Relaxed structures from a DFT study of these cases:
- MoOF4 adsorbed on a full inhibitor layer of butanethiol (bound by BuSH → C4H9S* + ½ H2; 5.9 per nm²) on bare Mo(110)
- the reaction [C4H9S]* + MoOF4 → F* + [C4H9S]MoOF3* at a full inhibitor layer of butanethiol (bound by BuSH → C4H9S* + ½ H2; 5.9 per nm²) on bare Mo(110)
- the reaction MoOF4 → MoOF3* + F* at a full inhibitor layer of butanethiol (bound by BuSH → C4H9S* + ½ H2; 5.9 per nm²) on bare Mo(110)
- MoOF4 adsorbed on a full inhibitor layer of butanethiol (bound by BuSH → C4H9S* + ½ H2; 5.9 per nm²), less one molecule per cell, on bare Mo(110)
- the reaction [C4H9S]* + MoOF4 → F* + [C4H9S]MoOF3* at a full inhibitor layer of butanethiol (bound by BuSH → C4H9S* + ½ H2; 5.9 per nm²), less one molecule per cell, on bare Mo(110)
- the reaction MoOF4 → MoF4* + O* at a full inhibitor layer of butanethiol (bound by BuSH → C4H9S* + ½ H2; 5.9 per nm²), less one molecule per cell, on bare Mo(110)
- the reaction MoOF4 → MoOF4* (between the inhibitors) at a full inhibitor layer of butanethiol (bound by BuSH → C4H9S* + ½ H2; 5.9 per nm²), less one molecule per cell, on bare Mo(110)
- the reaction MoOF4 → MoOF3* + F* at a full inhibitor layer of butanethiol (bound by BuSH → C4H9S* + ½ H2; 5.9 per nm²), less one molecule per cell, on bare Mo(110)

They can include metastable forms and reference structures, such as a clean host or a free molecule. Learned potentials proposed many of the starting structures, and made any amorphous part.

A slab (C32F4H72Mo89OS8), relaxed in r2SCAN+rVV10 with the first 44 atoms held:
206
Lattice="12.9631 0 0 -6.1003 11.8623 0 0 0 30" pbc="T T F"
Mo 6.482 0 6
Mo 9.15 0.539 6
Mo 11.819 1.078 6
Mo 1.525 1.618 6
Mo 4.194 2.157 6
Mo 6.863 2.696 6
Mo 9.532 3.235 6
Mo -0.762 3.774 6
Mo 1.906 4.314 6
Mo 4.575 4.853 6
Mo 7.244 5.392 6
Mo -3.05 5.931 6
Mo -0.381 6.47 6
Mo 2.288 7.01 6
Mo 4.957 7.549 6
Mo 7.625 8.088 6
Mo -2.669 8.627 6
Mo 0 9.166 6
Mo 2.669 9.706 6
Mo 5.338 10.245 6
Mo -4.957 10.784 6
Mo -2.288 11.323 6
Mo 0 0 8.223
Mo 2.669 0.539 8.223
Mo 5.338 1.078 8.223
Mo 8.007 1.618 8.223
Mo 10.676 2.157 8.223
Mo 0.381 2.696 8.223
Mo 3.05 3.235 8.223
Mo 5.719 3.774 8.223
Mo 8.388 4.314 8.223
Mo -1.906 4.853 8.223
Mo 0.763 5.392 8.223
Mo 3.431 5.931 8.223
Mo 6.1 6.47 8.223
Mo 8.769 7.01 8.223
Mo -1.525 7.549 8.223
Mo 1.144 8.088 8.223
Mo 3.813 8.627 8.223
Mo 6.482 9.166 8.223
Mo -3.813 9.706 8.223
Mo -1.144 10.245 8.223
Mo 1.525 10.784 8.223
Mo 4.194 11.323 8.223
Mo 9.144 0.527 10.42
Mo 11.8 1.107 10.432
Mo 6.828 2.711 10.435
Mo 1.902 4.344 10.422
Mo 4.571 4.843 10.427
Mo 7.263 5.364 10.431
Mo -3.051 5.943 10.434
Mo 7.602 8.104 10.436
Mo -2.673 8.61 10.413
Mo 2.663 9.7 10.435
Mo 5.349 10.214 10.438
Mo -4.949 10.795 10.435
Mo 0.396 11.846 10.438
Mo 1.538 1.626 10.461
Mo 4.189 2.143 10.459
Mo 9.557 3.235 10.481
Mo -0.76 3.77 10.519
Mo -0.393 6.491 10.496
Mo 2.29 7.017 10.462
Mo 4.97 7.528 10.49
Mo -0.003 9.18 10.454
Mo -2.289 11.338 10.481
Mo 12.952 0.019 12.547
Mo 7.978 1.626 12.506
Mo 8.804 6.981 12.539
Mo 4.23 11.242 12.537
Mo 3.052 3.252 12.576
Mo 5.761 3.763 12.641
Mo 6.121 6.484 12.604
Mo 1.131 8.164 12.616
Mo -3.751 9.665 12.569
Mo -1.188 10.197 12.568
Mo 2.58 0.513 12.725
Mo 5.356 1.035 12.698
Mo 10.568 2.04 12.719
Mo 0.339 2.735 12.696
Mo 8.351 4.318 12.679
Mo -1.992 4.799 12.696
Mo 0.863 5.465 12.692
Mo 3.528 5.859 12.688
Mo 3.847 8.533 12.703
Mo 6.574 9.245 12.73
Mo 1.548 10.854 12.727
Mo -1.476 7.517 12.76
O 0.304 6.921 14.102
F 1.475 3.856 14.156
S 9.138 0.524 14.302
S 3.82 1.901 14.376
S -1.249 3.29 14.416
S 5.454 7.964 14.4
S -4.91 10.887 14.37
S -2.907 6.486 14.506
S -0.145 11.181 14.499
Mo 2.277 7.098 14.59
S 7.076 3.672 14.721
F 1.544 9.022 14.655
F 3.505 5.489 14.848
H 7.341 5.909 15.612
H -0.735 9.152 15.595
H 5.687 5.308 15.796
H -0.44 4.92 15.877
C 6.741 5.05 15.915
H 1.693 0.625 16.044
H 4.415 3.49 16.027
H -2.728 8.367 15.989
C -0.658 10.169 15.984
C 8.736 0.63 16.1
H 7.674 0.886 16.106
C 3.866 2.55 16.105
C -0.873 3.943 16.097
C -3.174 7.38 16.122
C -5.016 11.583 16.102
H 0.037 0.021 16.196
H 8.705 7.501 16.184
C 5.58 8.121 16.221
H -1.655 10.53 16.248
H 9.493 2.611 16.34
H 0.92 2.822 16.284
H 2.829 2.788 16.345
H 6.647 8.041 16.443
H 3.932 9.451 16.442
H 5.496 10.268 16.398
F 2.724 7.429 16.477
H 2.768 11.482 16.487
H -1.838 4.086 16.58
H 5.058 7.25 16.618
H 5.533 1.431 16.841
C 4.971 9.385 16.778
H 1.293 9.88 16.791
H 10.608 1.345 16.854
C 9.554 1.647 16.857
C 0.062 3.078 16.91
H 3.989 0.62 17.051
C 4.483 1.598 17.104
C 0.318 10.231 17.14
H -3.53 10.4 17.108
H -0.431 2.139 17.174
H 2.208 4.83 17.241
H -1.534 6.581 17.248
H 7.807 9.757 17.236
C -4.579 10.687 17.237
C 7.049 4.585 17.325
H 9.961 5.624 17.336
C -2.625 6.651 17.325
H 8.131 4.458 17.441
H 6.616 3.587 17.467
H 0.795 5.838 17.455
H 0.436 11.26 17.495
C 1.374 5.035 17.916
H -0.346 8.342 17.909
C 0.535 3.791 18.181
H 6.875 6.528 18.247
C 9.048 1.796 18.291
H 8.046 2.231 18.266
H 5.423 5.56 18.341
C -0.135 9.345 18.296
C 5.02 9.331 18.304
C 6.517 5.507 18.416
H 1.893 0.496 18.536
C 4.372 2.139 18.527
H 4.796 3.148 18.569
C -3.01 7.338 18.631
H -2.778 8.403 18.556
H 4.486 8.432 18.632
H 6.059 9.213 18.635
C -4.758 11.411 18.572
H 4.893 11.474 18.606
H 10.096 3.65 18.707
H -1.077 9.73 18.703
H 3.348 10.629 18.683
H -5.814 11.68 18.689
H 8.941 0.81 18.75
H 3.313 2.253 18.786
H 1.116 3.074 18.772
H -0.334 4.051 18.796
H 1.788 5.439 18.842
H 8.868 7.272 18.766
C 4.403 10.558 18.949
H 1.824 8.793 19.01
C 9.965 2.657 19.147
H 10.958 2.206 19.233
H 6.133 1.161 19.331
C 0.91 9.249 19.398
H 4.649 0.227 19.513
C 5.063 1.239 19.542
H -1.21 6.826 19.721
H -3.234 10.364 19.709
C 6.928 5.044 19.807
C -2.294 6.74 19.834
H -4.839 9.65 19.84
H 1.161 10.239 19.789
C -4.3 10.598 19.774
H 8.017 5.042 19.908
H -2.529 5.679 19.947
H 6.581 4.025 20.001
H 4.47 10.528 20.039
H 9.568 2.791 20.155
H 0.556 8.642 20.234
H 4.949 1.617 20.56
H 6.521 5.691 20.587
H -4.464 11.143 20.705
H -2.577 7.244 20.761

A slab (C32F4H72Mo89OS8), relaxed in r2SCAN+rVV10 with the first 44 atoms held:
206
Lattice="12.9631 0 0 -6.1003 11.8623 0 0 0 30" pbc="T T F"
Mo 6.482 0 6
Mo 9.15 0.539 6
Mo 11.819 1.078 6
Mo 1.525 1.618 6
Mo 4.194 2.157 6
Mo 6.863 2.696 6
Mo 9.532 3.235 6
Mo -0.762 3.774 6
Mo 1.906 4.314 6
Mo 4.575 4.853 6
Mo 7.244 5.392 6
Mo -3.05 5.931 6
Mo -0.381 6.47 6
Mo 2.288 7.01 6
Mo 4.957 7.549 6
Mo 7.625 8.088 6
Mo -2.669 8.627 6
Mo 0 9.166 6
Mo 2.669 9.706 6
Mo 5.338 10.245 6
Mo -4.957 10.784 6
Mo -2.288 11.323 6
Mo 0 0 8.223
Mo 2.669 0.539 8.223
Mo 5.338 1.078 8.223
Mo 8.007 1.618 8.223
Mo 10.676 2.157 8.223
Mo 0.381 2.696 8.223
Mo 3.05 3.235 8.223
Mo 5.719 3.774 8.223
Mo 8.388 4.314 8.223
Mo -1.906 4.853 8.223
Mo 0.763 5.392 8.223
Mo 3.431 5.931 8.223
Mo 6.1 6.47 8.223
Mo 8.769 7.01 8.223
Mo -1.525 7.549 8.223
Mo 1.144 8.088 8.223
Mo 3.813 8.627 8.223
Mo 6.482 9.166 8.223
Mo -3.813 9.706 8.223
Mo -1.144 10.245 8.223
Mo 1.525 10.784 8.223
Mo 4.194 11.323 8.223
Mo 9.13 0.516 10.434
Mo 11.792 1.116 10.402
Mo 1.535 1.639 10.441
Mo 6.865 2.706 10.395
Mo -3.061 5.961 10.443
Mo 2.293 6.973 10.423
Mo 7.605 8.107 10.426
Mo 2.656 9.7 10.434
Mo 5.343 10.229 10.44
Mo -4.951 10.803 10.424
Mo -2.292 11.344 10.449
Mo 4.2 2.144 10.461
Mo 9.533 3.236 10.452
Mo -0.772 3.796 10.498
Mo 1.909 4.313 10.467
Mo 4.568 4.84 10.464
Mo 7.239 5.382 10.469
Mo -0.394 6.49 10.455
Mo 4.97 7.542 10.492
Mo -2.653 8.632 10.48
Mo 0.001 9.159 10.456
Mo 0.379 11.833 10.485
Mo -0.009 0.054 12.498
Mo 1.236 8.063 12.541
Mo -3.805 9.668 12.53
Mo 5.397 1.121 12.563
Mo 7.996 1.578 12.561
Mo 10.609 2.073 12.638
Mo 8.401 4.308 12.62
Mo -1.926 4.837 12.614
Mo 8.787 6.996 12.632
Mo 3.843 8.567 12.612
Mo 4.221 11.305 12.552
Mo 2.629 0.474 12.748
Mo 0.346 2.745 12.676
Mo 3.005 3.145 12.696
Mo 5.801 3.721 12.715
Mo 0.757 5.422 12.724
Mo 3.405 5.904 12.707
Mo 6.149 6.589 12.654
Mo -1.52 7.577 12.738
Mo 6.56 9.294 12.738
Mo -1.198 10.299 12.731
Mo 1.549 10.742 12.725
O 5.047 5.279 13.714
S 8.931 0.299 14.394
S -1.364 3.308 14.407
S 0.066 8.973 14.379
S -5.085 10.908 14.391
S 4.305 0.169 14.474
S 5.343 8.149 14.451
S 7.312 3.596 14.714
Mo 1.993 4.252 14.726
S -2.918 6.739 14.675
F 3.732 3.21 14.766
F 0.453 5.564 14.886
F 3.019 5.899 15.042
H 6.925 5.916 15.24
H -0.056 0.8 15.58
H -2.68 8.884 15.81
F 1.368 2.886 15.949
C 7.073 5.031 15.861
H 8.627 8.288 15.853
C -5.865 11.664 15.913
H 5.588 1.496 16.028
H 9.844 3.217 15.989
H -0.639 7.398 15.954
H 1.925 7.571 16.028
C -3.294 8 15.999
C 4.682 0.897 16.146
C 10.91 2.99 16.093
C -0.078 8.319 16.107
H 6.199 11.066 16.083
H 1.261 11.802 16.136
C 8.335 0.432 16.155
C 4.992 8.467 16.233
H 4.501 9.442 16.242
H 8.173 1.506 16.285
H 3.847 1.575 16.325
H 11.032 1.919 16.267
H 5.09 4.331 16.294
H 8.027 5.148 16.386
H 4.241 7.707 16.464
H -0.681 9.03 16.671
C 5.918 4.81 16.823
C 1.247 8.014 16.763
H 1.927 0.604 16.932
H -1.424 4.874 16.878
H -0.434 11.059 17.027
H 10.258 0.211 17.116
H 5.538 5.788 17.144
H 6.752 7.516 17.053
H 1.718 8.931 17.139
H 6.805 9.268 17.091
C -4.968 11.74 17.125
H -0.328 3.547 17.228
C -1.385 3.82 17.167
C 6.142 8.409 17.221
H 3.152 10.634 17.169
H -2.182 11.055 17.193
C -1.3 11.702 17.222
C 3.126 11.725 17.237
H -4.492 10.772 17.317
H -2.088 6.892 17.404
C -3.056 7.402 17.377
H 0.537 6.129 17.476
H 9.156 6.627 17.574
H 6.617 3.005 17.761
H 3.014 6.192 17.906
C 1.016 7.018 17.901
H -0.206 1.237 18.11
C 6.294 4.009 18.062
C 0.324 0.307 18.347
H -2.352 9.219 18.261
C 10.906 3.622 18.523
H 9.883 4.017 18.485
H 7.162 4.476 18.545
C -3.094 8.447 18.484
H -4.065 8.947 18.474
H 6.416 11.414 18.541
C 8.699 0.28 18.611
C 4.94 0.469 18.605
H 5.809 1.133 18.606
H 4.251 3.505 18.576
C 2.294 6.612 18.615
H 0.304 7.441 18.621
C 5.562 8.385 18.636
H 8.664 1.374 18.657
H 10.811 2.548 18.729
H 4.958 7.479 18.738
H 4.867 9.225 18.743
H 1.563 11.801 18.707
H 4.074 1.111 18.792
C 5.141 3.925 19.052
H 2.763 7.469 19.103
H 1.882 1.334 19.443
H 4.876 4.922 19.416
H -1.142 5.353 19.448
H 2.1 5.855 19.379
H -0.233 10.587 19.519
C 1.179 0.51 19.589
C -1.273 4.287 19.646
H 10.562 0.053 19.703
H -0.276 3.845 19.732
H 7.297 7.6 19.665
H 7.162 9.358 19.742
C -1.033 11.307 19.724
C 6.59 8.427 19.754
H 3.399 10.508 19.791
H -1.956 10.739 19.846
H -4.338 11.475 19.816
C 3.418 11.601 19.773
H 5.384 3.306 19.918
H -1.782 7.53 19.945
C -2.818 7.867 19.864
H -3.457 7.004 20.068
H 0.568 0.744 20.463
H -1.774 4.182 20.61
H 9.126 0.091 20.729
H 6.108 8.349 20.73
H -2.99 8.602 20.653
H -0.811 11.787 20.679

A slab (C32F4H72Mo89OS8, net moment 1 μB), relaxed in r2SCAN+rVV10 with the first 44 atoms held:
206
Lattice="12.9631 0 0 -6.1003 11.8623 0 0 0 30" pbc="T T F"
Mo 6.482 0 6
Mo 9.15 0.539 6
Mo 11.819 1.078 6
Mo 1.525 1.618 6
Mo 4.194 2.157 6
Mo 6.863 2.696 6
Mo 9.532 3.235 6
Mo -0.762 3.774 6
Mo 1.906 4.314 6
Mo 4.575 4.853 6
Mo 7.244 5.392 6
Mo -3.05 5.931 6
Mo -0.381 6.47 6
Mo 2.288 7.01 6
Mo 4.957 7.549 6
Mo 7.625 8.088 6
Mo -2.669 8.627 6
Mo 0 9.166 6
Mo 2.669 9.706 6
Mo 5.338 10.245 6
Mo -4.957 10.784 6
Mo -2.288 11.323 6
Mo 0 0 8.223
Mo 2.669 0.539 8.223
Mo 5.338 1.078 8.223
Mo 8.007 1.618 8.223
Mo 10.676 2.157 8.223
Mo 0.381 2.696 8.223
Mo 3.05 3.235 8.223
Mo 5.719 3.774 8.223
Mo 8.388 4.314 8.223
Mo -1.906 4.853 8.223
Mo 0.763 5.392 8.223
Mo 3.431 5.931 8.223
Mo 6.1 6.47 8.223
Mo 8.769 7.01 8.223
Mo -1.525 7.549 8.223
Mo 1.144 8.088 8.223
Mo 3.813 8.627 8.223
Mo 6.482 9.166 8.223
Mo -3.813 9.706 8.223
Mo -1.144 10.245 8.223
Mo 1.525 10.784 8.223
Mo 4.194 11.323 8.223
Mo 9.131 0.517 10.435
Mo 11.796 1.117 10.403
Mo 1.536 1.638 10.441
Mo 6.868 2.706 10.394
Mo -3.064 5.96 10.443
Mo 2.293 6.975 10.423
Mo 7.601 8.106 10.425
Mo 2.657 9.701 10.432
Mo 5.343 10.231 10.441
Mo -4.952 10.802 10.425
Mo 4.199 2.143 10.464
Mo 9.533 3.238 10.451
Mo -0.77 3.8 10.496
Mo 1.909 4.314 10.468
Mo 4.567 4.839 10.462
Mo 7.236 5.38 10.47
Mo -0.393 6.492 10.458
Mo 4.968 7.542 10.493
Mo -2.655 8.631 10.48
Mo -0.001 9.158 10.454
Mo -2.291 11.341 10.451
Mo 0.379 11.835 10.484
Mo -0.009 0.053 12.5
Mo 1.232 8.069 12.542
Mo -3.808 9.663 12.529
Mo 5.405 1.122 12.558
Mo 8.004 1.577 12.57
Mo 10.621 2.08 12.618
Mo 8.4 4.302 12.622
Mo -1.921 4.834 12.619
Mo 8.778 6.993 12.626
Mo 3.842 8.57 12.61
Mo 4.22 11.313 12.557
Mo 2.631 0.468 12.749
Mo 0.368 2.755 12.686
Mo 3.016 3.138 12.694
Mo 5.8 3.722 12.714
Mo 0.747 5.431 12.715
Mo 3.388 5.907 12.712
Mo 6.138 6.584 12.656
Mo -1.529 7.574 12.744
Mo 6.557 9.296 12.739
Mo -1.193 10.297 12.736
Mo 1.548 10.741 12.712
O 5.039 5.274 13.717
S 8.902 0.268 14.404
S -1.357 3.297 14.405
S 5.339 8.149 14.45
S 0.016 8.912 14.386
S -5.084 10.909 14.397
S 4.312 0.164 14.46
S 7.303 3.584 14.716
S -2.933 6.707 14.666
F 3.738 3.171 14.75
Mo 1.997 4.23 14.754
F 0.444 5.555 14.868
F 2.99 5.928 15.006
H 6.952 5.909 15.257
H -0.048 0.822 15.56
H 8.609 8.25 15.846
H -2.697 8.843 15.816
C 7.074 5.015 15.872
C -5.871 11.686 15.906
H 9.828 3.219 15.963
H -0.643 7.324 15.967
H 1.915 7.563 16.037
C -3.313 7.96 15.998
C 4.662 0.851 16.15
H 5.572 1.446 16.056
F 1.426 2.91 16.068
C 10.89 2.98 16.079
C -0.107 8.26 16.116
H 6.184 11.1 16.071
H 1.224 11.739 16.138
C 8.286 0.39 16.16
C 4.982 8.477 16.228
H 4.48 9.448 16.225
H 3.829 1.534 16.325
H 8.103 1.462 16.283
H 10.997 1.906 16.253
H 5.047 4.42 16.252
H 8.021 5.106 16.412
H 4.24 7.711 16.467
H -0.725 8.957 16.679
C 5.9 4.81 16.814
C 1.228 7.993 16.77
H 1.924 0.613 16.926
H -1.434 4.855 16.877
H -0.483 10.99 17.017
H 10.212 0.202 17.123
H 6.733 7.544 17.084
H 1.674 8.924 17.142
H 6.802 9.296 17.052
C -4.988 11.771 17.127
H -0.346 3.52 17.218
C -1.402 3.799 17.16
H 5.586 5.791 17.194
C 6.132 8.448 17.217
H 3.12 10.617 17.201
H -2.232 11.001 17.164
C -1.345 11.639 17.211
C 3.083 11.709 17.252
H -2.123 6.829 17.398
C -3.085 7.353 17.373
H -4.537 10.797 17.352
H 0.577 6.09 17.494
H 6.474 2.913 17.648
H 9.116 6.588 17.567
H 3.044 6.235 17.949
C 1.021 6.999 17.914
H -0.227 1.311 18.042
C 6.209 3.914 18.005
C 0.298 0.392 18.324
H -2.342 9.145 18.274
H 4.135 3.484 18.464
C 10.891 3.597 18.516
H 9.877 4.016 18.49
H 7.096 4.297 18.527
C -3.106 8.393 18.484
H -4.063 8.92 18.466
H 6.388 11.509 18.548
C 8.655 0.281 18.619
C 4.888 0.392 18.601
H 5.758 1.055 18.61
H 8.612 1.376 18.647
C 2.306 6.646 18.644
H 0.287 7.402 18.624
C 5.55 8.49 18.631
H 10.771 2.524 18.708
H 4.856 9.336 18.696
H 1.522 11.797 18.723
H 4.023 1.033 18.789
H 4.944 7.591 18.775
C 5.035 3.842 18.972
H 2.743 7.529 19.118
H 1.841 1.48 19.377
H 4.81 4.834 19.373
H 2.13 5.9 19.422
H -1.107 5.292 19.458
H -0.286 10.506 19.508
C 1.148 0.655 19.558
C -1.265 4.227 19.643
H 10.522 0.082 19.711
H -0.28 3.759 19.717
H 7.269 7.745 19.718
C 6.575 8.587 19.749
H 7.161 9.506 19.68
C -1.086 11.224 19.715
H 5.233 3.177 19.815
H 3.363 10.537 19.833
H -2.01 10.656 19.834
H -4.36 11.637 19.826
C 3.379 11.629 19.79
C -2.861 7.796 19.862
H -1.836 7.429 19.951
H -3.526 6.949 20.053
H 0.533 0.919 20.421
H -1.764 4.125 20.609
H 9.089 0.139 20.739
H -3.02 8.529 20.656
H 6.086 8.579 20.726
H -0.866 11.7 20.672

A slab (C32F4H72Mo89OS8), relaxed in r2SCAN+rVV10 with the first 44 atoms held:
206
Lattice="12.9631 0 0 -6.1003 11.8623 0 0 0 30" pbc="T T F"
Mo 6.482 0 6
Mo 9.15 0.539 6
Mo 11.819 1.078 6
Mo 1.525 1.618 6
Mo 4.194 2.157 6
Mo 6.863 2.696 6
Mo 9.532 3.235 6
Mo -0.762 3.774 6
Mo 1.906 4.314 6
Mo 4.575 4.853 6
Mo 7.244 5.392 6
Mo -3.05 5.931 6
Mo -0.381 6.47 6
Mo 2.288 7.01 6
Mo 4.957 7.549 6
Mo 7.625 8.088 6
Mo -2.669 8.627 6
Mo 0 9.166 6
Mo 2.669 9.706 6
Mo 5.338 10.245 6
Mo -4.957 10.784 6
Mo -2.288 11.323 6
Mo 0 0 8.223
Mo 2.669 0.539 8.223
Mo 5.338 1.078 8.223
Mo 8.007 1.618 8.223
Mo 10.676 2.157 8.223
Mo 0.381 2.696 8.223
Mo 3.05 3.235 8.223
Mo 5.719 3.774 8.223
Mo 8.388 4.314 8.223
Mo -1.906 4.853 8.223
Mo 0.763 5.392 8.223
Mo 3.431 5.931 8.223
Mo 6.1 6.47 8.223
Mo 8.769 7.01 8.223
Mo -1.525 7.549 8.223
Mo 1.144 8.088 8.223
Mo 3.813 8.627 8.223
Mo 6.482 9.166 8.223
Mo -3.813 9.706 8.223
Mo -1.144 10.245 8.223
Mo 1.525 10.784 8.223
Mo 4.194 11.323 8.223
Mo 9.157 0.53 10.43
Mo 11.813 1.1 10.407
Mo 1.538 1.616 10.44
Mo 6.854 2.699 10.424
Mo 1.909 4.318 10.425
Mo 4.546 4.88 10.382
Mo 7.263 5.39 10.436
Mo 7.623 8.105 10.419
Mo -2.653 8.638 10.444
Mo 5.363 10.246 10.436
Mo -4.943 10.78 10.445
Mo 6.496 0.021 10.48
Mo 4.194 2.144 10.479
Mo 9.53 3.262 10.528
Mo -0.767 3.759 10.46
Mo 9.906 5.937 10.492
Mo -0.388 6.453 10.498
Mo 2.296 7.021 10.495
Mo 4.97 7.553 10.461
Mo -0.006 9.174 10.465
Mo 2.676 9.718 10.469
Mo -2.273 11.345 10.457
Mo 5.646 3.838 12.479
Mo 2.678 0.524 12.628
Mo 10.667 2.12 12.61
Mo 0.381 2.701 12.6
Mo 3.041 3.272 12.625
Mo 0.746 5.382 12.623
Mo 6.114 6.506 12.561
Mo 8.81 6.984 12.578
Mo 6.521 9.165 12.648
Mo -3.776 9.688 12.56
Mo -1.05 10.27 12.635
Mo 4.287 11.367 12.592
Mo -6.068 11.851 12.57
Mo 5.317 1.103 12.729
Mo 8.058 1.542 12.694
Mo 3.451 5.927 12.698
Mo -1.504 7.562 12.744
Mo 1.143 8.074 12.656
Mo 3.963 8.712 12.664
Mo 1.594 10.768 12.673
Mo 8.232 4.261 12.754
Mo -1.88 4.888 12.895
O 1.849 6.539 13.878
F 2.256 9.155 14.073
S 6.775 2.903 14.333
S -1.133 3.137 14.438
S 9.284 5.583 14.448
S -5.33 10.513 14.427
S 8.987 0.12 14.497
S 3.549 1.772 14.524
S 4.798 7.217 14.481
S -0.888 8.97 14.672
Mo 0.074 6.71 14.907
F 0.746 5.02 15.63
H 1.519 1.441 15.756
H -2.86 9.818 15.771
H 5.726 10.087 15.811
H 2.995 6.392 15.852
H 7.64 6.369 15.927
H 2.015 10.197 15.873
H 2.673 0.114 16.028
C 2.559 1.2 15.995
H 5.202 3.42 16
C 4.068 6.467 16.02
C 6.692 10.544 16.043
C 2.135 11.267 16.048
H 11.234 1.554 16.095
C 11.216 2.648 16.105
H 10.171 2.972 16.117
C 6.293 3.402 16.051
H 6.661 4.426 16.137
H 4.501 5.466 16.077
C 8.721 6.258 16.071
H 9.16 7.255 16.095
C -1.963 9.313 16.133
H 1.147 11.726 16.109
F -1.327 6.478 16.231
F 1.202 7.608 16.25
H 6.537 11.612 16.227
H -2.218 8.335 16.536
H -1.219 11.191 16.882
H 7.485 8.809 17.036
H 6.352 1.52 17.077
H 7.862 2.417 17.149
H 3.932 8.289 17.13
H -0.118 9.833 17.092
C -1.17 10.129 17.15
H 3.977 11.108 17.139
C 6.773 2.526 17.183
H 0.101 2.938 17.159
H 2.879 2.936 17.218
C -0.949 3.235 17.249
H -0.945 4.325 17.176
C 7.383 9.885 17.215
C 3.024 1.85 17.28
H 8.628 4.481 17.293
C 9.077 5.479 17.316
C 4.357 7.286 17.257
H -4.567 10.284 17.323
C 2.977 11.533 17.279
H 9.216 0.747 17.43
H 4.098 1.672 17.405
H 10.159 5.355 17.36
H 5.44 7.406 17.4
H 2.655 6.543 18.319
H 1.215 1.471 18.39
H 5.601 9.689 18.399
H 2.216 9.839 18.364
H 2.42 0.206 18.527
C 2.291 1.293 18.499
C 6.347 3.126 18.523
H 5.259 3.243 18.534
C 8.599 6.245 18.547
H 7.507 6.362 18.507
C 3.735 6.62 18.483
H 9.013 7.259 18.506
H -1.464 7.725 18.474
C 6.595 10.137 18.5
C 2.326 10.919 18.517
C 11.447 2.79 18.594
H 10.383 3.055 18.641
H 6.758 4.137 18.609
H 4.115 5.593 18.561
H -2.746 9.947 18.619
C -1.653 9.893 18.583
H 6.434 11.217 18.606
H 1.307 11.313 18.615
H 11.489 1.696 18.674
C -1.182 8.55 19.133
H -0.092 8.529 19.209
H -1.287 10.702 19.228
H 6.355 1.283 19.667
H 7.877 2.169 19.721
C 6.79 2.285 19.71
H -0.791 4.517 19.677
H 3.633 8.39 19.729
H 7.428 8.523 19.688
H 4.112 10.771 19.743
C 2.794 1.899 19.802
H 2.708 2.989 19.787
H 0.271 3.121 19.776
C -0.777 3.428 19.762
C 4.028 7.373 19.773
C 7.275 9.602 19.752
C 3.109 11.2 19.793
H 8.624 4.569 19.932
H 10.095 5.541 19.94
C 9.008 5.59 19.858
H -4.71 10.068 19.9
H 9.323 0.412 19.955
H 3.846 1.652 19.962
H 5.105 7.444 19.953
H -1.599 8.355 20.124
H 3.577 6.879 20.636
H 6.673 9.8 20.642
H 2.231 1.53 20.661
H 6.492 2.74 20.656
H -1.221 3.155 20.721
H 8.632 6.15 20.717
H 2.609 10.781 20.669
